Relaxed structures: amorphous SiO2/HfO2 with an oxide layer of 75% Mg and 25% U

Each slab has the added oxide between SiO2 below and HfO2 above. Learned potentials melted, quenched and relaxed it. DFT then relaxed only its middle, for up to 12 steps.

A slab (Hf24Mg6O108Si24U2), relaxed in r2SCAN:
164
Lattice="10.5 0 0 0 10.5 0 0 0 29" pbc="T T F"
O 2.17 0.05 5.421
O 4.675 0.869 5.446
O 9.89 1.242 5.38
O 7.197 1.579 5.623
O 4.207 8.718 5.783
O 5.341 3.475 5.902
Si 0.76 0.581 6.074
Si 3.661 10.243 6.051
Si 5.706 1.906 6.166
O 4.379 6.017 6.16
O 2.787 3.875 6.263
Si 8.631 1.666 6.374
Si 4.265 4.461 6.615
Si 4.683 7.5 6.773
O 0.191 9.733 6.78
O 0.354 4.46 6.931
O 1.183 1.843 6.999
O 8.65 3.185 6.963
O 6.298 7.531 7.035
Si 1.56 3.396 7.21
O 8.454 5.859 7.338
O 8.646 0.603 7.616
Si 9.352 4.511 7.566
O 3.704 10.429 7.676
O 5.608 1.663 7.783
Si 7.62 7.162 7.922
O 8.622 8.437 7.919
Si 9.533 9.768 7.923
O 3.813 7.754 8.129
O 4.452 4.374 8.24
Si 4.726 0.668 8.706
O 2.054 3.38 8.755
O 9.582 4.357 9.163
Si 3.576 3.472 9.333
O 10.318 9.836 9.331
O 7.444 6.415 9.402
Si 3.884 8.528 9.589
O 4.103 1.903 9.704
O 2.417 9.228 9.693
O 4.96 9.89 9.666
Si 8.672 5.501 10.096
Si 1.048 9.691 10.373
O 9.67 6.665 10.545
O 6.747 1.124 10.723
O 9.435 1.684 10.761
O 3.412 4.16 10.802
O 4.358 7.613 10.76
O 0.896 3.389 10.925
O 1.577 6.066 11.022
O 1.32 0.66 11.059
Si 0.381 1.931 11.409
Si 1.937 4.556 11.397
O 8.071 4.699 11.39
Si 8.091 1.177 11.544
O 0.697 8.593 11.5
Mg 5.065 1.073 11.59
Si 0.341 7.003 11.613
Mg 5.311 7.97 12.343
O 8.54 10.294 12.28
O 7.911 2.342 12.687
Si 7.944 3.93 12.8
O 4.85 9.95 12.793
O 7.113 8.1 12.917
O 1.742 4.432 13.02
O 0.382 2.161 13.051
O 10.462 6.7 13.106
Si 7.993 9.285 13.448
O 5.07 1.944 13.522
Si 0.459 3.675 13.635
O 9.361 4.195 13.732
O 6.753 4.331 13.803
O 4.276 7.276 13.933
O 7.099 10.358 14.433
Mg 0.231 7.938 14.516
U 5.102 0.185 14.618
O 9.106 8.998 14.592
O 3.008 10.468 14.929
O 1.935 6.809 15.047
Hf 5.376 3.57 15.1
O 3.342 3.217 15.192
O 0.684 3.755 15.258
O 8.842 1.803 15.69
U 3.641 7.217 15.706
Hf 8.893 3.595 15.881
O 4.887 5.4 15.92
O 5.137 8.885 15.928
O 0.872 9.268 15.863
O 5.644 1.728 15.99
Si 2.023 3.131 16.045
Mg 8.7 10.405 16.004
Si 1.891 10.499 16.07
O 1.435 1.58 16.276
O 7.031 3.975 16.558
O 2.036 3.826 17.495
O 2.131 7.117 17.625
O 2.317 10.118 17.587
O 7.317 10.414 17.563
O 9.846 3.617 17.65
O 7.153 7.07 17.708
O 10.022 7.042 17.802
O 4.649 7.115 17.776
O 10.021 10.463 17.784
O 4.843 3.477 17.884
Hf 5.911 5.379 17.865
O 4.8 0.052 17.971
Hf 5.909 1.7 18.059
Hf 0.756 8.681 18.105
Hf 6.022 8.798 18.074
Mg 0.584 1.768 18.177
Mg 0.81 5.407 18.212
O 2.279 1.787 19.235
O 7.543 1.936 19.166
O 7.494 5.069 19.154
Hf 8.605 6.984 19.234
Hf 8.654 0.022 19.274
Hf 3.337 3.558 19.3
Hf 3.345 0.037 19.371
Hf 8.802 3.567 19.411
Hf 3.313 7.02 19.375
O 7.493 8.797 19.515
O 2.272 5.279 19.575
O 2.158 8.771 19.633
O 4.81 5.361 19.685
O 4.766 1.775 19.813
O 9.974 1.784 19.804
O 9.97 5.286 19.807
O 4.762 8.745 19.763
O 9.978 8.779 19.754
O 3.594 0.038 21.445
O 8.844 0.035 21.438
O 3.603 3.531 21.444
O 8.854 3.525 21.439
O 3.596 7.04 21.448
O 8.848 7.035 21.44
O 0.872 0.036 21.639
O 6.122 0.034 21.64
O 0.881 3.532 21.632
O 6.13 3.533 21.632
O 0.874 7.034 21.639
O 6.122 7.035 21.641
Hf 5.009 1.785 21.927
Hf 10.259 1.784 21.924
Hf 5.014 5.282 21.928
Hf 10.265 5.28 21.923
Hf 5.007 8.786 21.933
Hf 10.259 8.785 21.925
Hf 2.342 0.036 23.029
Hf 7.595 0.033 23.025
Hf 2.346 3.532 23.026
Hf 7.598 3.53 23.023
Hf 2.345 7.035 23.029
Hf 7.597 7.032 23.025
O 3.638 1.785 23.401
O 8.888 1.779 23.398
O 3.641 5.283 23.397
O 8.892 5.279 23.391
O 3.636 8.79 23.405
O 8.888 8.784 23.395
O 1.195 1.788 23.453
O 6.447 1.786 23.453
O 1.201 5.282 23.452
O 6.453 5.281 23.453
O 1.195 8.785 23.452
O 6.448 8.784 23.455

A slab (Hf24Mg6O108Si24U2), relaxed in r2SCAN:
164
Lattice="10.5 0 0 0 10.5 0 0 0 29" pbc="T T F"
O 2.688 8.373 5.371
O 5.634 8.903 5.411
O 8.114 7.74 5.468
O 8.917 5.226 5.703
O 0.233 7.231 5.692
O 9.83 2.774 5.915
O 2.514 5.866 6.041
O 7.098 3.295 6.12
Si 9.237 6.753 6.131
Si 4.132 8.754 6.073
O 1.936 1.716 6.191
Si 1.753 7.309 6.218
Si 7.04 8.724 6.215
O 4.581 2.198 6.381
Si 8.638 3.799 6.416
O 4.945 4.82 6.361
O 7.721 10.191 6.434
Si 0.407 1.832 6.743
O 3.812 10.216 6.681
O 10.269 0.332 6.787
Si 5.612 3.394 6.785
Si 3.354 1.25 6.892
Si 3.883 5.871 6.936
O 4.424 7.41 6.961
Si 8.854 0.055 7.547
O 6.888 8.104 7.737
O 9.16 6.843 7.754
O 1.863 7.658 7.838
O 8.757 3.938 8.043
O 0.353 2.418 8.281
O 8.46 1.379 8.397
O 5.71 3.415 8.389
O 3.043 1.366 8.461
O 3.432 5.638 8.491
Si 8.254 7.881 8.608
O 9.001 9.326 8.591
Si 9.342 2.672 8.874
Si 2.546 6.866 9.116
O 3.603 7.924 9.806
Si 5.609 2.763 9.879
O 8.002 7.221 10.041
O 6.449 1.404 10.075
Si 2.936 1.456 10.07
O 1.42 6.67 10.275
O 4.106 2.515 10.442
O 5.739 9.434 10.36
O 9.516 2.796 10.455
O 3.248 10.454 10.625
O 1.593 2.036 10.722
Si 4.189 9.138 10.692
O 6.169 3.907 10.84
O 0.107 9.019 10.958
Si 6.641 0.123 11.091
O 8.193 10.131 11.117
Si 0.723 7.601 11.44
Si 0.196 2.315 11.533
Si 8.328 6.786 11.533
O 7.996 5.242 11.914
O 9.912 6.743 11.932
Si 9.598 9.941 11.914
O 10.267 0.874 12.134
Si 6.591 4.444 12.278
O 4.186 8.636 12.275
O 6.086 0.396 12.541
O 7.446 7.613 12.598
O 0.237 3.42 12.661
O 1.741 7.84 12.672
O 5.404 5.433 12.798
O 7.202 3.369 13.314
Mg 9.223 4.336 13.306
Mg 5.544 7.373 13.301
O 9.469 9.134 13.309
Si 2.971 8.621 13.434
Mg 3.763 4.641 13.508
Mg 5.942 1.825 13.701
O 4.271 2.898 14.075
O 2.629 9.923 14.237
O 2.049 5.341 14.327
O 3.725 7.511 14.397
Hf 8.562 7.72 14.412
O 9.382 5.821 14.738
O 6.627 7.22 14.968
O 8.838 1.216 15.163
O 4.353 5.142 15.675
O 5.896 1.55 15.758
Mg 2.23 0.341 15.888
U 2.573 6.268 15.883
O 8.634 9.015 15.866
Hf 4.546 2.994 15.996
O 6.547 4.034 16.05
Si 9.291 10.472 16.101
Hf 7.662 2.295 16.43
Hf 6.263 5.965 16.43
O 0.38 10.233 16.381
O 2.757 2.14 16.622
O 0.798 7.19 16.589
Hf 9.962 5.394 16.711
O 9.206 3.57 16.987
O 1.462 4.646 17
O 8.204 6.348 17.065
O 8.493 0.522 17.488
O 3.428 6.934 17.482
O 2.828 9.975 17.662
O 4.143 3.626 18.096
Hf 1.056 9.011 18.064
O 7.072 2.98 18.3
O 6.068 6.667 18.282
U 2.159 3.205 18.508
O 9.888 7.96 18.83
O 0.337 2.79 18.911
O 9.823 5.378 18.852
Hf 8.127 6.772 19.078
O 0.244 10.413 19.112
Hf 8.875 3.392 19.212
O 5.176 1.364 19.434
Hf 4.241 6.858 19.409
Hf 8.852 10.196 19.376
Hf 3.924 10.397 19.353
Hf 5.59 3.341 19.625
O 4.848 8.696 19.598
Mg 0.734 6.539 19.685
O 2.135 8.122 19.678
O 2.519 1.553 19.764
O 2.135 5.038 19.758
O 7.643 8.582 19.85
O 8.179 1.522 19.943
O 7.591 4.868 19.893
O 4.957 5.115 20.041
O 3.698 3.248 21.48
O 8.949 3.24 21.482
O 3.704 6.74 21.48
O 8.953 6.743 21.479
O 3.703 10.238 21.483
O 8.952 10.24 21.482
O 1.173 3.241 21.677
O 6.423 3.241 21.676
O 1.179 6.743 21.672
O 6.428 6.742 21.679
O 1.176 10.242 21.677
O 6.426 10.24 21.674
Hf 2.289 1.492 21.966
Hf 7.54 1.491 21.966
Hf 2.292 4.992 21.964
Hf 7.54 4.992 21.965
Hf 2.295 8.492 21.966
Hf 7.544 8.492 21.967
Hf 4.952 3.241 23.063
Hf 10.203 3.24 23.066
Hf 4.957 6.741 23.066
Hf 10.21 6.741 23.061
Hf 4.96 10.239 23.064
Hf 10.207 10.239 23.065
O 3.663 1.497 23.435
O 8.912 1.492 23.439
O 3.66 4.994 23.44
O 8.913 4.994 23.436
O 3.668 8.491 23.44
O 8.919 8.493 23.439
O 0.853 1.49 23.493
O 6.103 1.49 23.489
O 0.853 4.992 23.487
O 6.102 4.99 23.49
O 0.859 8.49 23.489
O 6.109 8.493 23.491

A slab (Hf24Mg6O108Si24U2), relaxed in r2SCAN:
164
Lattice="10.5 0 0 0 10.5 0 0 0 29" pbc="T T F"
O 8.064 9.692 5.344
O 6.904 7.275 5.585
O 8.141 2.042 5.785
O 1.143 9.414 5.849
O 1.685 6.778 5.855
O 9.667 7.594 5.86
O 4.306 6.373 5.982
Si 8.178 8.204 6.049
O 1.596 1.596 6.163
O 2.412 4.269 6.223
Si 8.206 0.493 6.339
Si 0.683 7.931 6.383
O 10.346 3.455 6.538
Si 2.838 5.842 6.509
Si 5.647 7.048 6.638
Si 0.858 0.258 6.731
Si 1.409 3.101 6.796
O 9.749 0.4 6.853
Si 8.802 3.103 6.862
O 8.108 4.556 7.037
O 6.993 0.261 7.434
O 5.395 8.51 7.367
O 7.948 8.412 7.67
O 6.148 6.028 7.786
O 0.767 7.976 8.013
O 2.857 6.079 8.103
Si 6.639 9.309 8.102
O 8.52 2.298 8.259
O 1.36 10.481 8.254
O 1.627 2.932 8.383
Si 7.375 5.182 8.354
Si 0.899 9.18 9.104
O 6.852 3.969 9.288
O 8.376 6.041 9.286
Si 7.637 2.549 9.592
Si 2.753 5.915 9.705
O 6.266 9.297 9.714
O 6.731 1.268 9.845
Si 2.252 2.941 9.877
O 10.015 9.382 9.912
O 3.004 4.402 10.064
O 3.554 1.967 10.203
O 2.093 9.015 10.179
O 1.457 6.543 10.491
O 3.771 7.008 10.544
Si 6.556 0.006 10.944
O 1.095 2.686 10.892
O 8.528 2.799 10.913
Si 8.275 6.218 10.889
Mg 5.578 7.66 10.956
Si 2.318 7.78 11.209
O 8.441 7.757 11.216
O 6.647 5.918 11.317
Si 9.244 9.189 11.322
O 5.277 3.49 11.54
O 8.086 10.327 11.47
Si 4.433 2.085 11.562
O 9.221 5.213 11.701
O 5.397 0.802 11.783
Si 8.773 3.72 12.202
O 6.091 9.091 12.176
Si 6.044 4.661 12.312
O 10.12 9.181 12.639
Mg 1.555 2.468 12.675
O 2.315 8.157 12.712
O 3.511 2.033 12.903
O 7.362 4.015 12.993
O 9.798 3.062 13.225
O 5.073 5.418 13.318
O 1.74 4.284 13.499
O 0.744 1.032 13.737
Si 6.059 8.942 13.81
Mg 1.261 9.469 13.808
O 4.898 7.868 14.161
Mg 9.08 9.575 14.227
Si 10.006 1.852 14.348
O 7.498 8.441 14.406
O 8.644 0.998 14.485
Si 4.735 6.314 14.647
O 2.965 10.168 14.687
O 5.801 10.333 14.665
U 4.002 1.146 14.997
O 3.303 5.931 15.24
U 1.654 4.488 15.354
O 2.77 2.706 15.477
O 10.498 9.351 15.501
O 5.483 2.28 15.659
O 10.46 2.723 15.656
O 0.281 5.823 15.685
Mg 7.233 1.047 15.78
O 5.872 6.083 15.786
Mg 7.497 7.263 15.959
O 9.01 7.497 17.235
O 3.926 0.661 17.252
O 8.999 0.883 17.276
Hf 10.448 9.474 17.449
O 1.097 0.717 17.532
O 6.426 0.678 17.548
O 1.334 4.296 17.461
O 4.01 4.264 17.534
O 6.493 7.941 17.521
O 9.294 4.251 17.613
O 1.11 7.758 17.63
O 4 7.788 17.57
O 6.494 4.195 17.66
Hf 10.307 2.423 17.758
Hf 5.137 5.983 17.825
Hf 10.371 6.027 17.812
Hf 5.192 2.582 17.866
Hf 5.114 9.483 17.966
Hf 2.452 0.727 19.029
Hf 7.833 0.713 19.047
O 8.957 9.467 18.995
Hf 2.605 4.247 19.088
Hf 7.879 4.245 19.088
Hf 2.525 7.771 19.056
Hf 7.837 7.759 19.054
O 3.678 2.424 19.215
O 8.934 2.43 19.307
O 3.665 6.002 19.298
O 8.947 6.052 19.337
O 3.692 9.574 19.341
O 1.145 2.527 19.434
O 6.404 2.431 19.509
O 1.156 5.94 19.479
O 6.396 6.066 19.452
O 1.185 9.521 19.483
O 6.417 9.505 19.547
O 2.302 0.743 21.168
O 7.551 0.75 21.176
O 7.557 4.247 21.177
O 2.302 4.25 21.169
O 2.306 7.746 21.169
O 7.557 7.74 21.174
O 5.026 0.749 21.371
O 10.271 0.746 21.36
O 5.027 4.246 21.362
O 10.278 4.25 21.373
O 5.03 7.746 21.37
O 10.278 7.75 21.366
Hf 0.887 2.496 21.649
Hf 6.142 2.498 21.66
Hf 0.893 6 21.654
Hf 6.144 5.995 21.657
Hf 0.891 9.5 21.65
Hf 6.14 9.498 21.657
Hf 3.551 0.746 22.755
Hf 8.805 0.746 22.757
Hf 3.554 4.246 22.753
Hf 8.805 4.247 22.764
Hf 3.554 7.745 22.756
Hf 8.807 7.747 22.758
O 2.255 2.496 23.121
O 7.508 2.501 23.136
O 2.256 6.002 23.131
O 7.508 5.996 23.135
O 2.258 9.498 23.125
O 7.511 9.496 23.127
O 4.696 2.501 23.181
O 9.95 2.492 23.177
O 4.698 5.992 23.176
O 9.952 6.002 23.182
O 4.7 9.496 23.181
O 9.953 9.499 23.178

A slab (Hf24Mg6O108Si24U2), relaxed in r2SCAN:
164
Lattice="10.5 0 0 0 10.5 0 0 0 29" pbc="T T F"
O 3.106 8.949 5.298
O 0.48 10.253 5.327
O 5.95 8.423 5.449
O 4.925 0.256 5.779
O 8.492 9.428 5.886
O 8.967 1.576 6.027
Si 4.584 9.181 5.976
Si 1.683 9.349 6.021
O 7.892 6.78 6.124
Si 9.61 0.079 6.206
Si 7.364 8.308 6.293
O 0.907 7.991 6.415
O 6.48 2.259 6.542
O 8.209 4.13 6.718
O 10.202 5.732 6.837
Si 8.014 2.541 6.95
Si 5.309 1.259 6.983
Si 8.597 5.654 7.068
O 2.145 10.183 7.333
O 3.987 2.076 7.351
Si 0.682 6.831 7.493
O 4.511 8.769 7.57
O 10.131 0.107 7.763
O 2.105 6.207 7.865
O 7.072 8.589 7.877
O 5.833 0.377 8.246
Si 1.116 0.447 8.326
O 1.533 2.036 8.311
O 8.243 2.182 8.521
Si 3.064 2.583 8.549
Si 5.747 9.278 8.515
O 3.358 4.165 8.617
O 8.265 6.064 8.618
O 0.012 7.313 8.898
Si 2.675 5.5 9.184
Si 9.123 7.021 9.628
O 1.382 10.254 9.702
O 3.839 6.47 9.793
O 3.463 1.861 9.945
O 5.29 8.789 9.984
O 8.61 8.497 10.053
Si 8.223 2.054 10.185
O 1.653 5.095 10.378
O 8.998 0.648 10.618
Si 4.24 7.747 10.724
O 8.865 3.458 10.795
O 6.754 1.945 10.9
O 9.424 6.128 10.918
O 2.83 8.507 11.115
Si 1.669 9.643 11.143
Si 9.14 9.587 11.166
Si 3.064 1.691 11.505
O 0.188 9.199 11.601
Si 9.128 4.755 11.777
O 2.115 2.94 11.907
Si 1.654 4.486 11.889
O 2.211 0.401 11.994
O 5.013 7.229 12.037
O 4.464 1.508 12.237
Si 6 2.02 12.364
O 0.136 4.588 12.479
O 8.289 9.198 12.458
Mg 5.893 5.423 12.629
O 7.918 5.417 12.668
O 2.794 5.243 12.772
O 5.908 3.511 12.988
Mg 8.396 7.333 13.218
O 8.953 2.836 13.51
O 6.615 1.106 13.562
Mg 4.881 8.149 13.865
Mg 7.579 9.987 14.043
O 10.213 7.395 14.111
Si 3.304 5.396 14.321
O 6.841 7.951 14.335
O 4.837 6.074 14.352
O 9.211 0.311 14.803
O 3.757 9.492 14.786
U 9.975 2.081 14.868
Mg 6.399 2.63 14.895
O 2.315 6.5 14.964
O 3.29 4.059 15.166
O 1.361 1.242 15.32
O 8.55 6.058 15.546
U 0.136 6.553 15.718
Hf 3.167 0.489 15.792
Hf 6.557 6.414 15.779
O 4.537 1.895 15.872
O 0.287 3.865 15.853
O 6.111 4.314 15.989
O 8.121 2.593 16.161
O 1.174 8.317 16.347
Mg 3.181 7.367 16.536
O 5.108 7.902 16.458
Hf 4.27 3.722 16.912
O 7.381 8.63 17.075
O 1.169 5.87 17.418
O 3.717 5.565 17.544
Hf 7.548 3.782 17.638
O 9.644 7.401 17.613
Si 5.808 8.876 17.573
O 5.684 10.475 17.641
O 2.419 0.054 17.689
O 6.834 5.862 17.727
Hf 0.787 3.839 17.798
O 2.723 2.949 18.138
O 9.403 4.57 18.085
Si 8.587 8.529 18.133
O 9.551 9.849 18.142
O 5.694 2.958 18.32
Hf 1.101 8.904 18.291
O 2.886 7.963 18.422
O 0.386 2.118 18.732
O 8.016 2.255 18.978
O 5.565 8.219 19.013
Hf 6.098 1.155 19.268
Hf 2.417 1.255 19.294
Hf 2.563 6.229 19.294
Hf 9.601 6.158 19.412
Hf 9.411 0.936 19.473
Hf 6.135 6.425 19.487
O 8.186 7.773 19.505
O 0.742 7.479 19.651
O 4.235 0.605 19.839
O 0.912 4.926 19.791
O 0.904 10.398 19.884
O 7.655 10.445 19.928
O 7.781 5.199 19.981
O 4.343 5.478 19.978
O 2.549 1.145 21.552
O 6.05 1.145 21.556
O 9.55 1.146 21.555
O 2.551 6.397 21.561
O 6.05 6.393 21.558
O 9.553 6.397 21.558
O 6.053 9.116 21.75
O 2.553 3.87 21.75
O 6.052 3.866 21.752
O 9.553 3.87 21.755
O 2.553 9.118 21.753
O 9.551 9.118 21.752
Hf 0.802 4.985 22.043
Hf 4.303 4.983 22.041
Hf 7.803 4.982 22.04
Hf 0.801 10.233 22.037
Hf 4.304 10.231 22.035
Hf 7.803 10.233 22.039
Hf 2.552 2.395 23.138
Hf 6.051 2.394 23.142
Hf 9.552 2.394 23.141
Hf 2.551 7.647 23.146
Hf 6.052 7.645 23.142
Hf 9.551 7.646 23.143
O 0.802 1.1 23.508
O 4.302 1.099 23.506
O 7.803 1.099 23.513
O 4.303 6.35 23.514
O 7.802 6.35 23.512
O 0.801 6.351 23.517
O 0.805 3.54 23.565
O 4.302 3.541 23.566
O 7.801 3.54 23.567
O 0.801 8.793 23.565
O 4.303 8.792 23.566
O 7.8 8.791 23.566

A slab (Hf24Mg6O108Si24U2), relaxed in r2SCAN:
164
Lattice="10.5 0 0 0 10.5 0 0 0 29" pbc="T T F"
O 5.563 3.87 5.469
O 8.309 4.967 5.483
O 2.836 3.386 5.703
O 0.028 6.51 5.742
O 0.514 9.245 5.858
O 0.252 3.848 5.966
O 1.137 1.319 6.16
Si 7.028 4.199 6.17
Si 9.777 5.136 6.205
Si 4.324 3.213 6.345
O 6.629 0.207 6.363
O 9.182 0.542 6.382
O 7.637 2.713 6.379
Si 1.472 2.885 6.439
O 4.456 1.588 6.473
O 4.326 9.26 6.522
Si 0.607 7.782 6.572
Si 0.201 0.11 6.693
Si 5.103 0.162 6.915
Si 7.81 1.194 6.878
O 2.194 7.564 6.891
O 6.644 5.121 7.465
Si 3.623 8.075 7.461
O 4.559 6.758 7.675
O 4.365 4.037 7.767
O 9.522 5.233 7.792
O 10.154 7.907 7.896
O 1.792 2.909 8.031
Si 5.218 5.362 8.234
O 0.399 10.289 8.315
O 5.194 0.178 8.523
O 7.838 1.337 8.48
O 3.38 8.829 8.887
Si 10.381 8.952 9.128
Si 9.456 4.792 9.336
O 8.191 3.804 9.513
Si 1.27 2.728 9.597
Si 4.336 9.901 9.684
Si 7.687 2.291 9.79
O 0.282 3.99 9.801
O 5.536 5.509 9.767
O 9.26 9.753 9.974
O 0.486 1.404 10.207
O 0.687 8.075 10.238
O 9.377 6.102 10.306
O 3.383 0.37 10.546
O 6.234 2.389 10.501
O 2.536 2.789 10.602
O 5.362 9.187 10.675
Si 9.742 0.568 10.855
O 8.56 1.636 10.969
Si 10.441 6.975 11.185
Si 5.171 5.688 11.315
O 3.554 5.57 11.377
Si 3.08 1.586 11.575
O 0.986 5.944 11.832
O 5.857 6.987 11.922
Si 5.823 2.836 12.011
O 7.567 9.056 12.004
O 5.778 4.434 12.111
Si 6 8.616 12.059
O 4.424 2.12 12.308
O 9.903 10.396 12.323
O 9.736 7.723 12.438
Si 2.392 5.391 12.474
O 2.204 1.115 12.849
Si 8.959 9.139 12.794
O 1.992 4.044 13.192
O 6.685 2.437 13.338
O 5.363 9.088 13.406
O 2.827 6.492 13.632
Mg 0.178 4.356 13.711
O 9.201 3.271 13.97
Si 7.685 3.318 14.398
O 8.789 9.174 14.391
O 1.923 9.272 14.401
O 7.135 4.782 14.736
O 0.196 6.114 14.701
U 2.389 0.794 14.953
O 4.199 0.125 15.134
U 1.748 7.385 15.087
O 0.527 1.097 15.229
Mg 5.422 1.73 15.191
Mg 8.901 7.266 15.257
Mg 5.341 8.794 15.253
O 3.602 2.517 15.618
O 7.259 2.332 15.676
O 6.957 7.518 15.801
O 3.7 7.744 15.817
Mg 9.519 10.306 15.824
Mg 6.017 5.697 15.915
O 0.125 8.336 15.967
O 1.999 1.326 17.386
O 9.127 1.268 17.358
O 5.465 1.44 17.395
O 5.558 4.016 17.388
O 1.844 6.635 17.378
O 8.982 6.655 17.452
O 5.443 9.159 17.476
O 8.87 9.198 17.537
O 1.897 3.844 17.558
O 9.024 3.815 17.577
O 5.392 6.604 17.593
Hf 3.702 2.621 17.695
Hf 7.267 2.601 17.708
O 1.979 9.113 17.669
Hf 7.182 7.834 17.828
Hf 0.231 2.573 17.874
Hf 3.687 7.841 17.897
Hf 0.16 7.857 17.972
Hf 5.474 0.039 18.994
Hf 1.926 5.222 19.038
Hf 8.942 5.229 19.038
Hf 2.019 0.037 19.067
Hf 8.953 0.03 19.067
Hf 5.447 5.203 19.081
O 3.73 1.171 19.21
O 7.248 1.167 19.172
O 0.258 1.163 19.307
O 0.201 6.345 19.34
O 3.61 6.372 19.299
O 7.222 6.37 19.268
O 3.75 3.86 19.433
O 0.208 3.828 19.517
O 7.188 3.858 19.467
O 0.145 9.148 19.526
O 3.771 9.154 19.512
O 7.179 9.152 19.497
O 1.961 5.016 21.183
O 5.46 5.015 21.183
O 8.962 5.02 21.189
O 1.952 10.266 21.169
O 5.456 10.263 21.169
O 8.955 10.267 21.17
O 1.956 2.489 21.374
O 5.459 2.488 21.371
O 8.958 2.493 21.378
O 1.96 7.736 21.366
O 5.458 7.734 21.367
O 8.959 7.739 21.375
Hf 3.709 8.852 21.649
Hf 0.209 3.607 21.67
Hf 3.708 3.604 21.663
Hf 7.208 3.606 21.668
Hf 0.21 8.854 21.651
Hf 7.207 8.852 21.653
Hf 1.955 1.014 22.757
Hf 5.456 1.014 22.756
Hf 8.955 1.014 22.759
Hf 1.962 6.27 22.765
Hf 5.459 6.268 22.765
Hf 8.961 6.271 22.771
O 0.216 4.973 23.146
O 3.711 4.973 23.138
O 7.209 4.973 23.143
O 0.203 10.219 23.126
O 3.706 10.221 23.121
O 7.205 10.22 23.126
O 0.206 2.161 23.192
O 3.706 2.162 23.187
O 7.205 2.161 23.19
O 0.213 7.417 23.185
O 3.71 7.418 23.185
O 7.207 7.416 23.187

A slab (Hf24Mg6O108Si24U2), relaxed in r2SCAN:
164
Lattice="10.5 0 0 0 10.5 0 0 0 29" pbc="T T F"
O 8.124 0.929 5.386
O 7.974 6.078 5.53
O 9.106 3.44 5.586
O 7.489 8.835 5.603
O 5.513 0.102 5.699
O 0.269 1.223 5.658
Si 9.298 1.867 6.024
Si 7.098 10.354 6.047
O 2.879 0.58 6.198
O 4.642 2.486 6.29
Si 8.251 4.642 6.308
O 5.643 7.14 6.323
Si 7.268 7.373 6.283
O 6.774 4.021 6.508
O 4.247 4.987 6.545
O 1.047 9.253 6.462
Si 1.318 0.357 6.578
Si 4.408 0.924 6.582
O 2.831 7.26 6.642
Si 5.257 3.793 6.977
Si 4.265 6.544 6.965
Si 1.547 7.996 7.369
O 9.171 1.807 7.644
O 7.22 0.104 7.659
O 9.016 5.047 7.697
O 0.276 7.023 7.651
O 8.074 7.434 7.717
O 1.049 0.831 8.115
O 4.71 0.629 8.172
Si 9.333 6.546 8.271
O 5.75 8.758 8.476
O 5.366 3.629 8.589
O 4.401 6.579 8.587
Si 6.03 10.327 8.713
Si 10.263 1.562 8.796
O 2.059 8.61 8.776
O 0.22 3.082 9.145
O 2.837 3.448 9.149
Si 5.227 7.654 9.522
Si 4.327 3.597 9.836
O 9.17 6.496 9.879
Si 1.488 3.402 10.05
O 10.018 0.834 10.209
O 6.45 7.017 10.268
Si 1.665 8.704 10.34
O 6.339 10.431 10.319
O 0.031 8.557 10.407
O 1.3 4.91 10.581
O 4.408 8.659 10.607
O 4.641 2.236 10.695
O 4.575 4.749 10.899
Mg 6.402 5.321 10.934
O 1.888 10.18 10.969
Si 9.596 7.456 11.084
O 2.146 7.39 11.233
O 1.483 2.292 11.295
Si 0.722 0.78 11.361
Si 5.466 9.586 11.481
Si 1.459 5.998 11.717
O 7.833 4.576 11.903
O 10.406 6.449 12.138
Si 5.049 1.944 12.207
O 8.716 8.181 12.264
O 4.859 0.342 12.385
O 6.666 2.243 12.592
O 6.144 8.706 12.598
O 0.009 0.438 12.727
Si 7.632 3.521 13.038
O 2.093 5.35 13.04
Mg 8.797 0.736 13.43
O 4.21 2.525 13.472
O 9.089 2.8 13.532
Mg 2.587 3.58 13.784
U 9.227 7.5 14.175
Mg 5.516 8.038 14.213
O 7.014 4.157 14.383
O 0.619 7.722 14.403
O 7.198 0.224 14.505
Mg 2.235 6.583 14.478
O 7.334 6.949 14.532
O 4.385 9.759 14.824
Si 9.887 2.665 15.014
O 4.134 6.84 14.975
U 5.383 0.814 15.142
O 1.03 2.859 15.072
O 9.494 1.142 15.41
O 2.87 4.699 15.595
O 8.99 8.943 15.812
O 9.383 6.295 15.856
O 9.138 3.697 16.01
Hf 7.587 5.157 15.957
Si 4.08 5.693 16.132
O 4.079 1.96 16.285
O 5.495 4.962 16.416
O 6.736 1.819 16.543
O 6.254 9.778 16.647
Hf 8.178 0.148 16.693
Hf 2.186 3.034 16.951
O 3.557 6.488 17.483
O 7.4 6.819 17.465
Hf 9.391 7.721 17.542
O 0.735 6.739 17.676
Hf 5.565 3.087 17.78
O 0.661 3.89 17.845
O 7.45 4.146 17.829
O 3.982 9.106 17.929
Mg 9.255 3.178 18.003
O 3.693 3.911 17.962
O 0.396 9.235 18.023
O 9.43 1.194 18.199
Hf 6.14 8.476 18.198
O 2.042 1.354 18.269
Hf 2.207 8.071 18.265
O 8.106 9.229 18.301
O 5.141 1.61 18.926
Hf 0.54 0.395 19.087
Hf 4.011 0.11 19.309
Hf 0.514 5.389 19.294
Hf 7.412 5.592 19.308
O 9.209 6.698 19.308
O 5.661 6.759 19.325
Hf 3.894 5.459 19.352
O 5.664 4.237 19.676
O 2.293 6.842 19.735
O 9.247 4.215 19.752
O 5.632 9.515 19.811
O 2.172 9.613 19.774
O 2.186 4.332 19.891
O 0.428 0.175 21.422
O 3.928 0.182 21.419
O 7.428 0.182 21.421
O 0.432 5.425 21.426
O 3.928 5.434 21.424
O 7.427 5.435 21.426
O 0.43 2.899 21.616
O 3.929 2.907 21.619
O 7.432 2.909 21.614
O 0.428 8.149 21.607
O 3.929 8.156 21.621
O 7.428 8.156 21.619
Hf 2.179 4.021 21.909
Hf 5.68 4.025 21.904
Hf 9.182 4.023 21.908
Hf 2.177 9.269 21.9
Hf 5.678 9.273 21.906
Hf 9.179 9.272 21.901
Hf 0.428 1.432 23.007
Hf 3.928 1.434 23.005
Hf 7.429 1.438 23.003
Hf 0.429 6.687 23.005
Hf 3.928 6.684 23.01
Hf 7.428 6.688 23.01
O 2.177 0.14 23.372
O 5.676 0.144 23.375
O 9.177 0.142 23.374
O 2.176 2.581 23.437
O 5.681 2.585 23.429
O 9.179 2.584 23.434
O 2.181 5.392 23.38
O 5.677 5.394 23.378
O 9.179 5.394 23.379
O 2.173 7.834 23.431
O 5.679 7.836 23.438
O 9.182 7.836 23.43
